Relaxed structures: Pm-3m CsPbBr3(110) on F-43m InP(110)

1 cell of CsPbBr3(110) on 2 of InP(110), with [001] along [001]; the film is strained by +0.1% and +0.1% in the plane and +0.2% along its normal. The learned potential PET-MAD placed the film on the substrate, for up to three pairs of terminations. DFT then relaxed up to 6 Å on each side of the interface, with the rest of the substrate held and the rest of the film rigid, and the same atoms of each slab alone.

The interface (15 Br, 5 Cs, 22 In, 22 P and 5 Pb atoms), relaxed in r2SCAN+rVV10:
69
Lattice="0 5.886 0 -8.3241 0 0 0 0 56" pbc="T T F"
P -6.245 4.235 6.821
P -2.083 4.235 6.821
In -4.165 5.468 7.482
In -0.003 5.468 7.482
In -6.24 2.93 9.041
In -2.079 2.93 9.041
P -8.322 1.466 9.141
P -4.16 1.466 9.141
P -6.242 4.383 11.175
P -2.08 4.383 11.175
In -8.322 5.865 11.235
In -4.16 5.865 11.235
P -4.162 1.472 13.281
P 0 1.472 13.281
In -6.243 2.943 13.281
In -2.081 2.943 13.281
In -4.162 0 15.362
In 0 0 15.362
P -6.243 4.415 15.362
P -2.081 4.415 15.362
P -4.162 1.472 17.443
P 0 1.472 17.443
In -6.243 2.943 17.443
In -2.081 2.943 17.443
In -4.162 0 19.524
In 0 0 19.524
P -6.243 4.415 19.524
P -2.081 4.415 19.524
P -4.162 1.472 21.605
P 0 1.472 21.605
In -6.243 2.943 21.605
In -2.081 2.943 21.605
P -6.245 4.384 23.717
P -2.082 4.4 23.709
In -8.314 5.867 23.66
In -4.174 5.866 23.66
P -8.305 1.481 25.721
P -4.187 1.482 25.719
In -2.083 2.896 25.799
In -6.246 2.99 25.89
In -8.261 5.671 27.578
In -4.232 5.671 27.574
P -2.084 4.347 27.894
P -6.246 4.26 28.107
Br -4.102 1.369 29.82
Br -0.078 1.372 29.826
Pb -2.093 3.269 30.493
Cs -6.25 5.375 31.864
Br -4.062 2.899 33.274
Br -0.155 2.938 33.282
Pb -6.264 2.866 35.346
Br -6.264 5.809 35.346
Cs -2.102 5.809 35.346
Br -4.183 2.866 37.429
Br -0.021 2.866 37.429
Pb -2.102 2.866 39.513
Cs -6.264 5.809 39.513
Br -2.102 5.809 39.513
Br -4.183 2.866 41.596
Br -0.021 2.866 41.596
Pb -6.264 2.866 43.68
Br -6.264 5.809 43.68
Cs -2.102 5.809 43.68
Br -0.484 2.862 45.407
Br -4.397 2.863 45.973
Cs -6.283 5.809 47.39
Br -1.962 5.807 47.561
Pb -1.722 2.867 47.954
Br -7.537 2.864 49.167

The strained slab of Pm-3m CsPbBr3(110) alone (15 Br, 5 Cs and 5 Pb atoms), relaxed in r2SCAN+rVV10:
25
Lattice="0 5.886 0 -8.3241 0 0 0 0 33.6" pbc="T T F"
Br -7.54 2.874 7.151
Pb -1.728 2.871 8.367
Br -1.976 5.811 8.764
Cs -6.286 5.819 8.924
Br -4.399 2.873 10.333
Br -0.479 2.873 10.908
Pb -6.26 2.876 12.627
Br -6.26 5.819 12.627
Cs -2.098 5.819 12.627
Br -4.179 2.876 14.711
Br -0.017 2.876 14.711
Pb -2.098 2.876 16.794
Cs -6.26 5.819 16.794
Br -2.098 5.819 16.794
Br -4.179 2.876 18.878
Br -0.017 2.876 18.878
Pb -6.26 2.876 20.961
Br -6.26 5.819 20.961
Cs -2.098 5.819 20.961
Br -0.48 2.871 22.689
Br -4.393 2.872 23.255
Cs -6.279 5.818 24.672
Br -1.958 5.816 24.842
Pb -1.718 2.876 25.236
Br -7.534 2.873 26.449
